Relaxed point defects in AgCd2AlTe4 (I-42m)

Each is one defect in a periodic cell, named by the atoms that it adds and removes. Nearby atoms may have rearranged, and its site needn't be the most stable one. Unless it was free, the lattice is the bulk crystal's, which may come from another functional.

One Ag vacancy (Ag7Al8Cd16Te32), relaxed in r2SCAN+rVV10:
63
Lattice="-12.8609 0 0 -12.8609 -12.8609 0 6.4305 6.4305 12.5257" pbc="T T T"
Al -16.058 -9.664 0.035
Ag -12.861 -6.43 0
Ag -6.43 -6.43 0
Al -9.664 -3.197 0.035
Ag -6.43 0 0
Te -14.448 -11.274 1.305
Te -11.274 -1.587 1.305
Te -20.972 -11.178 1.475
Te -17.614 -8.108 1.485
Te -11.178 -8.111 1.475
Te -8.108 -4.753 1.485
Te -14.544 -4.749 1.475
Te -4.749 -1.683 1.475
Cd -12.924 -9.701 3.049
Cd -12.798 -3.16 3.049
Cd -9.701 -0.063 3.049
Cd -3.16 0.063 3.049
Cd -19.295 -9.653 3.144
Cd -16.069 -6.426 3.144
Cd -9.653 -6.434 3.144
Cd -6.426 -3.208 3.144
Te -1.536 -1.536 4.747
Te 1.536 1.536 4.747
Te -14.384 -7.988 4.78
Te -7.966 -7.966 4.81
Te -11.338 -4.873 4.78
Te -4.895 -4.895 4.81
Te -7.988 -1.523 4.78
Te -4.873 1.523 4.78
Al 0 0 6.225
Ag -16.093 -9.628 6.27
Al -12.861 -6.43 6.263
Al -6.43 -6.43 6.301
Ag -9.628 -3.233 6.27
Ag -3.198 -3.198 6.256
Al -6.43 0 6.263
Ag 3.198 3.198 6.256
Te -11.304 -7.954 7.745
Te -14.418 -4.907 7.745
Te -4.907 -1.557 7.745
Te -11.326 -1.535 7.716
Te -1.535 1.535 7.716
Te -7.954 1.557 7.745
Te -17.755 -7.967 7.779
Te -7.967 -4.894 7.779
Cd -12.857 -3.223 9.382
Cd -9.638 -0.004 9.382
Cd -3.223 0.004 9.382
Cd -0.004 3.223 9.382
Cd -9.591 -6.494 9.477
Cd -16.131 -6.367 9.477
Cd -6.367 -3.27 9.477
Cd -6.494 3.27 9.477
Te -1.677 -1.677 11.04
Te 1.677 1.677 11.04
Te -11.18 -4.747 11.051
Te -8.114 -1.681 11.051
Te -4.747 1.681 11.051
Te -1.681 4.747 11.051
Te -4.844 -4.844 11.221
Te 4.844 4.844 11.221
Al -3.233 -3.233 12.491
Al 3.233 3.233 12.491

Na in place of one Cd atom (Ag12Al12Cd23NaTe48, charge -1), relaxed in r2SCAN+rVV10:
96
Lattice="-9.6457 -9.6457 -6.2629 9.6457 -9.6457 -6.2629 6.4305 -6.4305 12.5257" pbc="T T T"
Na 0.004 -16.07 -9.404
Te 1.57 -17.79 -7.663
Te -1.569 -14.353 -7.668
Te 4.879 -14.397 -7.73
Al 0.059 -19.321 -6.252
Al 6.425 -12.859 -6.276
Al -6.433 -12.843 -6.252
Ag 3.202 -9.668 -6.257
Ag -3.205 -16.071 -6.236
Ag 3.222 -16.081 -6.232
Al -0.061 -12.828 -6.249
Te 7.925 -8.006 -4.852
Te 4.908 -17.759 -4.765
Te 1.512 -14.379 -4.803
Te 7.976 -14.378 -4.797
Te -7.968 -11.299 -4.797
Te 4.883 -11.346 -4.788
Te -4.906 -7.961 -4.799
Te 1.548 -7.961 -4.784
Te -1.542 -11.264 -4.75
Cd 0.006 -16.08 -3.153
Cd 6.443 -9.638 -3.167
Cd 3.222 -19.312 -3.123
Cd 6.444 -16.055 -3.132
Cd -3.207 -12.854 -3.129
Cd 3.196 -12.877 -3.141
Cd 9.651 -12.834 -3.131
Cd -6.451 -9.62 -3.096
Cd 0.006 -9.612 -3.1
Cd -3.237 -6.431 -3.137
Cd 3.242 -6.423 -3.132
Te 4.731 -20.989 -1.453
Te 1.678 -17.615 -1.48
Te 8.119 -17.599 -1.484
Te -1.665 -14.543 -1.476
Te 4.745 -14.538 -1.471
Te -4.738 -11.182 -1.467
Te 1.687 -11.175 -1.466
Te 8.116 -11.172 -1.469
Te -1.686 -8.083 -1.451
Te 4.772 -8.107 -1.468
Te 1.693 -4.746 -1.474
Ag 0.019 -19.301 0.004
Ag 6.429 -19.283 -0.023
Al -3.202 -16.074 -0.001
Al 3.218 -16.088 -0.003
Al 9.654 -16.076 -0.001
Ag -6.412 -12.863 -0.002
Ag 0.004 -12.855 -0.004
Ag 6.442 -12.858 -0.025
Al -3.214 -9.644 0.009
Al 3.23 -9.636 -0.007
Ag 0.01 -6.411 0.001
Te 8.154 -20.923 1.398
Te 1.692 -20.971 1.464
Te -1.666 -17.616 1.466
Te 4.742 -17.629 1.467
Te 11.193 -17.603 1.469
Te 8.086 -14.553 1.454
Te -4.732 -14.535 1.472
Te 1.683 -14.54 1.458
Te -1.673 -11.185 1.474
Te 4.777 -11.175 1.452
Te 11.19 -11.234 1.508
Te 1.685 -8.101 1.463
Te 8.129 -8.134 1.465
Te 4.743 -4.742 1.486
Cd 9.627 -19.306 3.105
Cd -0.008 -16.055 3.135
Cd 6.431 -16.101 3.126
Cd 12.863 -16.066 3.126
Cd 3.248 -12.866 3.1
Cd 9.612 -12.883 3.13
Cd 0.006 -9.641 3.127
Cd 6.448 -9.639 3.127
Cd 3.21 -6.422 3.14
Cd 3.225 -19.307 3.172
Cd -3.216 -12.849 3.153
Te 1.591 -11.315 4.743
Te 7.959 -17.765 4.797
Te 1.522 -17.74 4.79
Te -1.513 -14.368 4.795
Te 4.899 -14.409 4.785
Te 11.276 -14.423 4.77
Te 7.962 -11.325 4.802
Te 4.905 -7.96 4.788
Te 1.537 -4.881 4.795
Ag -3.217 -16.059 6.234
Al 0.031 -12.796 6.249
Ag 3.201 -16.065 6.265
Al 6.428 -12.869 6.264
Al 12.834 -12.923 6.254
Ag 3.222 -9.632 6.257
Te 4.888 -11.329 7.729
Cd 6.435 -9.654 9.386
Te 4.754 -8.117 11.035

Na in place of one Cd atom (Ag12Al12Cd23NaTe48, charge +1), relaxed in r2SCAN+rVV10:
96
Lattice="-9.6457 -9.6457 -6.2629 9.6457 -9.6457 -6.2629 6.4305 -6.4305 12.5257" pbc="T T T"
Na 0.018 -16.085 -9.384
Te -1.582 -14.357 -7.657
Te 4.872 -14.388 -7.731
Te 1.597 -17.809 -7.641
Al 6.422 -12.851 -6.265
Al -6.429 -12.844 -6.268
Ag 3.194 -9.674 -6.262
Ag -3.235 -9.637 -6.258
Al 0.058 -19.332 -6.238
Ag -3.216 -16.072 -6.225
Ag 3.234 -16.076 -6.23
Al -0.053 -12.83 -6.246
Te 7.927 -8.018 -4.866
Te 4.903 -17.761 -4.778
Te -4.901 -14.385 -4.787
Te 1.519 -14.393 -4.808
Te 7.974 -14.385 -4.799
Te -7.967 -11.298 -4.803
Te -1.543 -11.262 -4.763
Te 4.871 -11.337 -4.783
Te -4.91 -7.959 -4.806
Te 1.549 -7.961 -4.793
Cd -0.008 -16.086 -3.155
Cd 6.435 -9.633 -3.162
Cd 3.213 -19.307 -3.133
Cd 6.438 -16.054 -3.133
Cd -3.193 -12.857 -3.142
Cd 3.194 -12.879 -3.134
Cd 9.652 -12.836 -3.136
Cd -6.43 -9.632 -3.101
Cd 0.011 -9.604 -3.106
Cd -3.243 -6.431 -3.133
Cd 3.236 -6.426 -3.129
Te 4.735 -20.978 -1.454
Te 1.671 -17.62 -1.484
Te 8.118 -17.604 -1.483
Te -1.665 -14.539 -1.478
Te 4.747 -14.54 -1.467
Te -4.74 -11.193 -1.475
Te 1.671 -11.183 -1.469
Te 8.114 -11.172 -1.473
Te -1.684 -8.075 -1.456
Te 4.77 -8.1 -1.457
Te 1.681 -4.742 -1.479
Ag 0.018 -19.297 0.004
Ag 6.427 -19.278 -0.03
Al -3.212 -16.069 -0.011
Al 3.209 -16.09 -0.002
Al 9.658 -16.069 0.001
Ag -6.421 -12.851 -0.01
Ag 0 -12.858 -0.002
Ag 6.444 -12.856 -0.031
Al -3.21 -9.645 -0.008
Al 3.219 -9.646 -0.01
Ag 0.009 -6.404 -0.007
Te 8.154 -20.919 1.376
Te 4.777 -11.181 1.445
Te 1.686 -20.968 1.467
Te 4.741 -17.639 1.461
Te 11.209 -17.6 1.463
Te 8.079 -14.552 1.457
Te -4.744 -14.524 1.464
Te 1.677 -14.54 1.459
Te -1.676 -11.184 1.465
Te 11.19 -11.248 1.517
Te 1.673 -8.1 1.454
Te 8.118 -8.135 1.457
Cd 9.636 -19.291 3.082
Cd -0.019 -16.059 3.123
Cd 6.426 -16.108 3.13
Cd 12.872 -16.05 3.132
Cd 3.258 -12.881 3.093
Cd 9.593 -12.887 3.149
Cd -3.219 -12.842 3.141
Cd 0.005 -9.649 3.121
Cd 6.431 -9.642 3.131
Cd 3.204 -6.428 3.126
Cd 3.215 -19.306 3.176
Te 1.597 -11.313 4.733
Te 7.966 -17.771 4.792
Te 1.524 -17.727 4.786
Te -1.528 -14.373 4.788
Te 4.895 -14.417 4.79
Te 11.274 -14.429 4.78
Te 7.955 -11.315 4.808
Te 4.889 -7.958 4.784
Te 1.541 -4.877 4.788
Ag -3.212 -16.07 6.229
Al 0.037 -12.804 6.224
Ag 3.215 -9.637 6.249
Al 6.421 -12.868 6.266
Al 12.831 -12.91 6.253
Te 4.872 -11.327 7.728
Te 7.969 -7.97 7.716
Cd 6.429 -9.651 9.375
Te 4.753 -8.112 11.042

Na in place of one Cd atom (Ag12Al12Cd23NaTe48, atomic moments summing to 0.7 μB), relaxed in r2SCAN+rVV10:
96
Lattice="-9.6457 -9.6457 -6.2629 9.6457 -9.6457 -6.2629 6.4305 -6.4305 12.5257" pbc="T T T"
Na 0.032 -16.1 -9.38
Te -1.565 -14.362 -7.674
Te 4.88 -14.391 -7.732
Te 1.605 -17.801 -7.635
Al 6.429 -12.851 -6.268
Al -6.427 -12.841 -6.265
Al -0.061 -12.83 -6.251
Ag 3.197 -9.666 -6.261
Al 0.063 -19.327 -6.24
Ag -3.201 -16.067 -6.232
Ag 3.244 -16.068 -6.216
Te 7.931 -8.006 -4.851
Te 4.912 -17.764 -4.768
Te -4.899 -14.385 -4.785
Te 1.515 -14.383 -4.806
Te 7.98 -14.383 -4.797
Te -7.971 -11.296 -4.807
Te -1.545 -11.264 -4.76
Te 4.878 -11.338 -4.786
Te -4.908 -7.954 -4.808
Te 1.552 -7.958 -4.789
Cd 0.003 -16.081 -3.155
Cd 6.439 -9.633 -3.164
Cd 3.217 -19.309 -3.123
Cd 6.444 -16.049 -3.126
Cd -3.198 -12.856 -3.134
Cd 3.195 -12.873 -3.139
Cd 9.656 -12.835 -3.133
Cd -6.441 -9.625 -3.111
Cd 0.01 -9.614 -3.111
Cd -3.233 -6.431 -3.142
Cd 3.246 -6.422 -3.136
Te 4.74 -20.986 -1.455
Te 1.677 -17.614 -1.482
Te 8.118 -17.604 -1.478
Te -1.66 -14.541 -1.481
Te 4.745 -14.533 -1.471
Te -4.739 -11.188 -1.476
Te 1.686 -11.174 -1.472
Te 8.122 -11.167 -1.472
Te -1.681 -8.081 -1.46
Te 4.775 -8.099 -1.462
Te 1.693 -4.744 -1.479
Ag 0.02 -19.298 0
Ag 6.424 -19.28 -0.018
Al -3.199 -16.071 -0.009
Al 3.214 -16.083 -0.003
Al 9.657 -16.072 0.004
Ag -6.414 -12.86 -0.007
Ag 0.007 -12.854 -0.012
Ag 6.443 -12.853 -0.029
Al -3.208 -9.646 -0.009
Al 3.228 -9.636 -0.011
Ag 0.012 -6.407 -0.011
Te 8.142 -20.928 1.388
Te 4.779 -11.175 1.446
Te 1.69 -20.966 1.458
Te -1.665 -17.615 1.457
Te 4.741 -17.63 1.464
Te 11.197 -17.61 1.468
Te -4.734 -14.533 1.464
Te 1.68 -14.536 1.456
Te 8.082 -14.548 1.453
Te -1.671 -11.183 1.463
Te 11.194 -11.245 1.519
Te 1.683 -8.094 1.456
Te 8.127 -8.134 1.463
Cd 9.618 -19.304 3.099
Cd -0.007 -16.059 3.126
Cd 6.428 -16.094 3.126
Cd 12.87 -16.068 3.119
Cd 3.25 -12.866 3.093
Cd 9.605 -12.888 3.143
Cd -3.214 -12.848 3.138
Cd 0.007 -9.638 3.116
Cd 6.441 -9.64 3.127
Cd 3.215 -6.425 3.134
Cd 3.224 -19.312 3.169
Te 1.593 -11.307 4.734
Te 7.957 -17.764 4.795
Te 1.528 -17.735 4.783
Te -1.516 -14.367 4.784
Te 4.897 -14.405 4.784
Te 11.284 -14.429 4.772
Te 7.961 -11.318 4.803
Te 4.904 -7.959 4.785
Te 1.541 -4.882 4.791
Ag -3.217 -16.047 6.229
Al 0.032 -12.794 6.232
Ag 3.2 -16.061 6.26
Al 6.429 -12.865 6.264
Al 12.836 -12.916 6.254
Ag 3.223 -9.632 6.251
Te 4.885 -11.321 7.728
Cd 6.441 -9.649 9.382
Te 4.76 -8.11 11.041

Mg in place of one Al atom (Ag6Al5Cd12MgTe24, charge +1), loosely relaxed in r2SCAN+rVV10:
48
Lattice="3.2152 -9.6457 -6.2629 3.2152 9.6457 -6.2629 9.6457 -3.2152 6.2629" pbc="T T T"
Cd 6.357 -3.17 -9.457
Te 8.201 1.772 -7.922
Te 7.895 -4.883 -7.829
Te 4.693 -1.68 -7.84
Te 11.258 -1.473 -7.758
Te 4.961 4.823 -7.742
Mg 6.492 0.026 -6.897
Ag 9.914 -3.537 -6.644
Al 6.455 -6.419 -6.276
Al 12.83 -0.009 -6.249
Al 6.376 6.359 -6.152
Te 8.051 -7.951 -4.908
Te 4.932 -4.792 -4.91
Te 11.305 -4.895 -4.767
Te 14.424 -1.507 -4.827
Te 11.322 1.546 -4.773
Te 4.867 7.978 -4.782
Te 7.973 4.844 -4.739
Te 7.454 -1.032 -4.453
Te 5.413 1.016 -4.466
Cd 6.473 -9.569 -3.268
Cd 3.303 -6.372 -3.273
Cd 12.905 -3.203 -3.22
Cd 9.614 -6.45 -3.142
Cd 12.863 3.182 -3.061
Cd 9.608 6.411 -3.063
Cd 6.317 -3.28 -3.017
Cd 3.181 -0.12 -3.014
Cd 9.706 0.091 -3.022
Cd 6.534 3.222 -2.988
Te 11.119 -8.14 -1.488
Te 8.157 -4.712 -1.491
Te 11.188 -1.755 -1.499
Te 1.706 1.692 -1.488
Te 11.201 4.76 -1.43
Te 4.702 -1.756 -1.324
Te 8.171 1.691 -1.329
Ag 12.554 0.272 -0.351
Ag 12.705 -6.466 0.004
Ag 6.529 -6.34 0.046
Al 9.645 -3.21 0.05
Ag 6.484 -0.08 -0.014
Ag 0.027 0.031 -0.025
Al 9.69 3.254 0.081
Te 11.16 -4.766 1.517
Te 8.085 -1.725 1.518
Te 11.146 1.632 1.515
Cd 9.594 -0.038 3.165

Mg in place of one Al atom (Ag12Al11Cd24MgTe48, charge -1), relaxed in r2SCAN+rVV10:
96
Lattice="-9.6457 -9.6457 -6.2629 9.6457 -9.6457 -6.2629 6.4305 -6.4305 12.5257" pbc="T T T"
Te -1.669 -17.617 -11.032
Cd 0.06 -16.069 -9.417
Te 1.618 -17.672 -7.786
Te -1.522 -14.398 -7.758
Te 4.908 -14.38 -7.745
Mg 0.008 -19.289 -6.264
Ag 3.242 -16.051 -6.258
Ag -3.201 -16.045 -6.254
Al 0.006 -12.873 -6.27
Al 6.436 -12.859 -6.27
Al -6.433 -12.842 -6.258
Ag 3.195 -9.652 -6.261
Ag -9.636 -9.638 -6.255
Te 4.888 -17.762 -4.777
Te -4.897 -14.377 -4.798
Te 1.529 -14.404 -4.781
Te 7.964 -14.432 -4.833
Te -7.961 -11.318 -4.787
Te -1.525 -11.323 -4.799
Te 4.865 -11.339 -4.819
Te -4.848 -7.959 -4.836
Te 1.544 -7.959 -4.786
Te -1.601 -17.681 -4.729
Cd 9.597 -12.856 -3.155
Cd -6.428 -9.586 -3.153
Cd 3.231 -19.348 -3.11
Cd -0.042 -16.071 -3.105
Cd 6.422 -16.076 -3.142
Cd 3.204 -12.869 -3.14
Cd -3.218 -12.846 -3.129
Cd 6.426 -9.693 -3.14
Cd 0.009 -9.645 -3.134
Cd -3.21 -6.419 -3.139
Cd 3.236 -6.435 -3.123
Te 1.682 -17.62 -1.481
Te 8.119 -17.586 -1.479
Te 4.726 -14.561 -1.478
Te 8.038 -11.256 -1.523
Te -4.757 -11.168 -1.492
Te 1.698 -11.168 -1.469
Te -1.681 -8.113 -1.482
Te 4.774 -8.099 -1.477
Te 1.694 -4.746 -1.477
Te 4.794 -20.976 -1.423
Te -1.679 -14.497 -1.433
Al 3.237 -22.524 0.017
Ag 0.012 -19.299 -0.011
Ag 6.445 -19.254 -0.001
Al -3.208 -16.067 0.01
Al 3.202 -16.096 -0.008
Al 9.646 -16.039 -0.002
Ag -6.408 -12.866 -0.002
Ag 6.39 -12.879 -0.031
Ag 0.02 -12.836 0.013
Al -3.23 -9.641 -0.004
Al 3.246 -9.634 0.002
Ag 0.016 -6.439 -0.025
Te 8.134 -20.932 1.433
Te 1.691 -20.971 1.47
Te -1.661 -17.616 1.466
Te 4.756 -17.604 1.475
Te 11.177 -17.588 1.474
Te -4.735 -14.538 1.48
Te 1.688 -14.536 1.469
Te 8.108 -14.513 1.473
Te 11.259 -11.257 1.531
Te -1.676 -11.167 1.476
Te 4.772 -11.173 1.481
Te 1.695 -8.095 1.465
Cd 3.23 -19.294 3.133
Cd 9.653 -19.279 3.131
Cd 0.014 -16.075 3.128
Cd 6.447 -16.061 3.11
Cd 12.868 -16.065 3.137
Cd -3.204 -12.858 3.14
Cd 3.234 -12.85 3.114
Cd 9.693 -12.865 3.15
Cd 0.006 -9.623 3.124
Cd 3.216 -6.404 3.137
Cd 6.431 -9.594 3.155
Te 1.548 -17.755 4.787
Te 7.958 -17.751 4.78
Te -1.515 -14.395 4.796
Te 4.912 -14.39 4.777
Te 11.332 -14.425 4.833
Te 1.549 -11.312 4.769
Te 7.967 -11.327 4.788
Te 4.866 -7.946 4.827
Te 1.534 -4.87 4.776
Ag 3.244 -16.08 6.237
Al 6.444 -12.853 6.258
Al 0.024 -12.845 6.253
Ag 3.202 -9.639 6.275
Te 4.903 -11.313 7.729
Cd 6.443 -9.641 9.395
Te 4.766 -8.103 11.054

Mg in place of one Al atom (Ag12Al11Cd24MgTe48, atomic moments summing to 0.7 μB), relaxed in r2SCAN+rVV10:
96
Lattice="-9.6457 -9.6457 -6.2629 9.6457 -9.6457 -6.2629 6.4305 -6.4305 12.5257" pbc="T T T"
Te -1.663 -17.621 -11.032
Cd 0.056 -16.063 -9.417
Te 1.62 -17.667 -7.785
Te -1.524 -14.404 -7.746
Te 4.908 -14.379 -7.74
Ag 3.225 -22.498 -6.253
Mg 0.001 -19.283 -6.273
Ag 3.245 -16.051 -6.257
Al 0.005 -12.87 -6.264
Al 6.444 -12.852 -6.27
Al -6.433 -12.84 -6.261
Ag 3.194 -9.65 -6.263
Ag -3.195 -16.043 -6.232
Te 4.889 -17.754 -4.779
Te -4.897 -14.372 -4.799
Te 1.533 -14.411 -4.783
Te 7.971 -14.427 -4.831
Te -7.967 -11.309 -4.787
Te -1.529 -11.322 -4.796
Te 4.864 -11.333 -4.819
Te -4.847 -7.959 -4.836
Te 1.549 -7.961 -4.783
Te -1.6 -17.685 -4.722
Cd 9.608 -12.855 -3.156
Cd -6.425 -9.586 -3.155
Cd 3.238 -19.341 -3.114
Cd -0.038 -16.068 -3.102
Cd 6.429 -16.065 -3.137
Cd 3.207 -12.865 -3.134
Cd -3.219 -12.844 -3.124
Cd 6.419 -9.68 -3.139
Cd 0.009 -9.645 -3.134
Cd -3.208 -6.42 -3.139
Cd 3.238 -6.431 -3.119
Te 1.684 -17.623 -1.481
Te 8.12 -17.586 -1.478
Te 4.728 -14.559 -1.468
Te 8.033 -11.258 -1.527
Te -4.767 -11.168 -1.484
Te 1.698 -11.165 -1.468
Te -1.676 -8.107 -1.482
Te 4.782 -8.089 -1.463
Te 1.693 -4.745 -1.475
Te 4.799 -20.974 -1.426
Te -1.677 -14.492 -1.432
Al 3.237 -22.517 0.019
Ag 0.013 -19.296 -0.01
Ag 6.449 -19.254 -0.003
Al -3.205 -16.067 0.007
Al 3.201 -16.096 0.001
Al 9.65 -16.039 -0.002
Ag 6.393 -12.874 -0.023
Ag 0.021 -12.834 0.012
Al -3.224 -9.639 -0.009
Al 3.244 -9.628 0.005
Ag 0.017 -6.436 -0.025
Te 8.133 -20.931 1.432
Te 1.688 -20.967 1.47
Te -1.66 -17.615 1.462
Te 4.758 -17.612 1.474
Te 11.18 -17.588 1.474
Te -4.739 -14.531 1.471
Te 1.683 -14.535 1.468
Te 8.105 -14.511 1.472
Te -1.675 -11.166 1.471
Te 4.771 -11.175 1.481
Te 11.249 -11.249 1.535
Te 1.693 -8.088 1.467
Cd 3.228 -19.295 3.138
Cd 9.656 -19.276 3.132
Cd 0.014 -16.078 3.126
Cd 6.442 -16.063 3.115
Cd 12.871 -16.063 3.134
Cd -3.2 -12.859 3.133
Cd 3.228 -12.856 3.118
Cd 0.009 -9.624 3.121
Cd 3.219 -6.402 3.136
Cd 9.683 -12.863 3.153
Cd 6.422 -9.599 3.161
Te 1.549 -17.753 4.788
Te 7.961 -17.751 4.785
Te -1.516 -14.396 4.791
Te 4.909 -14.392 4.781
Te 11.332 -14.424 4.833
Te 1.551 -11.307 4.77
Te 7.968 -11.321 4.792
Te 4.861 -7.946 4.831
Te 1.539 -4.864 4.781
Ag 3.242 -16.081 6.239
Al 0.025 -12.847 6.247
Ag -3.206 -16.066 6.26
Al 6.442 -12.855 6.262
Ag 3.203 -9.641 6.278
Te 4.902 -11.311 7.73
Cd 6.448 -9.641 9.391
Te 4.769 -8.099 11.05

Sb in place of one Te atom (Ag6Al6Cd12SbTe23, charge +3), relaxed in r2SCAN+rVV10:
48
Lattice="3.2152 -9.6457 -6.2629 3.2152 9.6457 -6.2629 9.6457 -3.2152 6.2629" pbc="T T T"
Cd 6.404 -3.146 -9.285
Te 11.369 -1.725 -7.872
Te 7.985 -4.811 -7.699
Te 5.029 -1.243 -7.743
Te 5.129 4.32 -7.597
Sb 7.472 2.57 -7.105
Ag 3.327 -3.04 -6.425
Al 6.426 -6.398 -6.339
Al 6.487 6.194 -6.274
Ag 9.603 -3.126 -6.229
Ag 3.23 9.534 -6.246
Al 6.243 0.318 -5.987
Ag 3.126 3.178 -5.997
Te 11.148 1.271 -5.025
Te 11.367 -4.793 -4.858
Te 5.039 -4.672 -4.949
Te 14.336 -1.626 -4.904
Te 7.941 -1.352 -4.885
Te 4.92 7.759 -4.886
Te 7.983 -7.789 -4.765
Te 7.939 4.492 -4.806
Te 4.548 1.441 -4.407
Cd 3.087 -6.132 -3.809
Cd 6.972 -10.078 -3.733
Cd 9.804 -6.36 -3.154
Cd 6.498 -3.046 -3.175
Cd 12.8 -3.17 -3.085
Cd 9.546 -0.039 -3.029
Cd 6.263 3.041 -2.921
Cd 2.952 -0.233 -2.812
Te 8.263 -4.579 -1.62
Te 11.243 -8.059 -1.479
Te 4.755 -1.811 -1.367
Te 11.229 -1.576 -1.43
Te 8.066 1.61 -1.351
Te 1.567 1.7 -1.371
Te 11.373 4.481 -1.444
Al 9.693 -9.721 -0.219
Ag 6.833 -6.282 -0.121
Al 9.719 -3.14 0.006
Al 9.624 3.168 0.048
Ag 6.298 -0.01 0.125
Te 11.192 -4.811 1.429
Te 8.077 -1.713 1.463
Te 11.173 1.739 1.589
Cd 9.269 -6.401 2.594
Cd 9.623 -0.024 3.116
Cd 6.743 -3.387 3.228

Sb in place of one Te atom (Ag6Al6Cd12SbTe23, charge +2, atomic moments summing to 0.6 μB), relaxed in r2SCAN+rVV10:
48
Lattice="3.2152 -9.6457 -6.2629 3.2152 9.6457 -6.2629 9.6457 -3.2152 6.2629" pbc="T T T"
Cd 6.426 -3.181 -9.331
Te 8.018 -4.85 -7.757
Te 11.319 -1.604 -7.768
Te 4.928 -1.399 -7.76
Te 5.304 4.273 -7.549
Sb 7.444 2.237 -7.446
Al 6.452 -6.373 -6.345
Ag 9.574 -3.154 -6.236
Al 6.572 6.197 -6.21
Ag 3.252 9.596 -6.213
Al 6.226 0.197 -6.123
Ag 3.177 3.168 -6.086
Te 5.015 -4.692 -4.955
Te 11.148 1.395 -4.987
Te 14.292 -1.611 -4.897
Te 7.919 -1.401 -4.878
Te 4.924 7.792 -4.894
Te 8 -7.809 -4.791
Te 11.33 -4.828 -4.849
Te 8.087 4.807 -4.588
Te 4.662 1.461 -4.489
Cd 3.337 -6.445 -3.749
Cd 6.889 -10.006 -3.64
Cd 9.734 -6.335 -3.114
Cd 12.785 -3.192 -3.095
Cd 6.5 -3.107 -3.148
Cd 9.568 -0.025 -3.088
Cd 6.402 3.116 -3.054
Cd 3.052 -0.161 -2.87
Te 11.224 -8.072 -1.507
Te 8.16 -4.668 -1.499
Te 4.765 -1.787 -1.379
Te 11.193 -1.607 -1.444
Te 8.084 1.619 -1.391
Te 1.61 1.706 -1.383
Te 11.323 4.603 -1.398
Al 9.666 -9.636 -0.14
Ag 6.453 -6.296 -0.07
Ag 12.868 -6.32 -0.117
Al 9.672 -3.151 0.016
Al 9.623 3.176 0.032
Ag 6.351 -0.016 0.093
Te 11.182 -4.77 1.463
Te 8.099 -1.679 1.504
Te 11.201 1.716 1.519
Cd 9.247 -6.307 2.689
Cd 9.672 -0.003 3.112
Cd 6.627 -3.272 3.267

Sb in place of one Te atom (Ag12Al12Cd24SbTe47, charge -1), relaxed in r2SCAN+rVV10:
96
Lattice="-9.6457 -9.6457 -6.2629 9.6457 -9.6457 -6.2629 6.4305 -6.4305 12.5257" pbc="T T T"
Ag 0.003 -19.285 -12.507
Te -1.681 -17.589 -11.061
Cd 0.078 -16.178 -9.325
Te -1.527 -14.394 -7.762
Sb 1.596 -17.697 -7.672
Te 4.897 -14.394 -7.719
Ag 3.213 -22.475 -6.272
Al 0.044 -19.246 -6.309
Ag -3.18 -16.075 -6.27
Ag 3.212 -16.085 -6.265
Al -0.007 -12.879 -6.265
Al 6.44 -12.856 -6.271
Ag 3.215 -9.658 -6.264
Te 4.915 -17.75 -4.779
Te 1.547 -14.384 -4.778
Te 7.976 -14.389 -4.788
Te -7.945 -11.324 -4.799
Te -1.538 -11.322 -4.799
Te 4.905 -11.322 -4.789
Te -4.901 -7.996 -4.803
Te 1.536 -7.978 -4.793
Cd 3.202 -19.3 -3.169
Cd -0.009 -16.086 -3.16
Cd 6.44 -16.074 -3.131
Cd -3.216 -12.86 -3.132
Cd 3.215 -12.851 -3.133
Cd 9.651 -12.823 -3.133
Cd -6.532 -9.573 -3.058
Cd -0.011 -9.65 -3.129
Cd 6.468 -9.641 -3.133
Cd -3.257 -6.447 -3.141
Cd 3.222 -6.439 -3.134
Te 4.737 -20.963 -1.481
Te 1.677 -17.616 -1.485
Te 8.117 -17.607 -1.469
Te -1.675 -14.551 -1.476
Te 4.747 -14.541 -1.474
Te -4.746 -11.181 -1.503
Te 1.678 -11.177 -1.465
Te 8.103 -11.19 -1.456
Te -1.691 -8.109 -1.474
Te 4.765 -8.109 -1.469
Te 1.681 -4.762 -1.484
Ag 6.427 -19.291 -0.014
Al 3.211 -16.083 -0.009
Al 9.657 -16.076 0.002
Ag -0.005 -12.862 -0.007
Ag 6.429 -12.864 -0.006
Al -3.233 -9.66 -0.008
Al 3.219 -9.64 0.002
Ag -0.007 -6.429 -0.009
Al 3.209 -3.221 0.003
Te 8.085 -20.973 1.458
Te 4.75 -17.618 1.465
Te 11.179 -17.622 1.483
Te 1.674 -14.542 1.464
Te 8.102 -14.547 1.468
Te -1.679 -11.188 1.469
Te 4.749 -11.189 1.474
Te 11.158 -11.196 1.479
Te 1.674 -8.103 1.471
Te 8.096 -8.13 1.482
Te 4.762 -4.764 1.459
Cd 3.222 -19.3 3.139
Cd 9.635 -19.334 3.125
Cd -0.007 -16.074 3.136
Cd 6.436 -16.092 3.131
Cd 12.861 -16.076 3.129
Cd -3.221 -12.86 3.134
Cd 3.209 -12.863 3.134
Cd 9.642 -12.865 3.131
Cd -0.007 -9.648 3.128
Cd 6.428 -9.639 3.132
Cd 3.214 -6.419 3.132
Te 1.53 -17.762 4.786
Te 7.971 -17.771 4.791
Te -1.537 -14.391 4.797
Te 4.898 -14.405 4.784
Te 11.314 -14.406 4.789
Te 1.531 -11.324 4.784
Te 7.956 -11.33 4.794
Te 4.883 -7.966 4.8
Te 1.537 -4.882 4.792
Ag 3.213 -16.083 6.253
Al 0.004 -12.857 6.284
Al 6.424 -12.865 6.268
Al 12.859 -12.87 6.255
Ag 3.207 -9.652 6.263
Ag 9.644 -9.645 6.253
Al 6.425 -6.426 6.265
Te 4.881 -11.333 7.74
Te 11.321 -11.323 7.726
Te 7.965 -7.972 7.733
Te 4.883 -4.884 7.727
Cd 6.424 -9.649 9.396
Te 4.764 -8.095 11.054
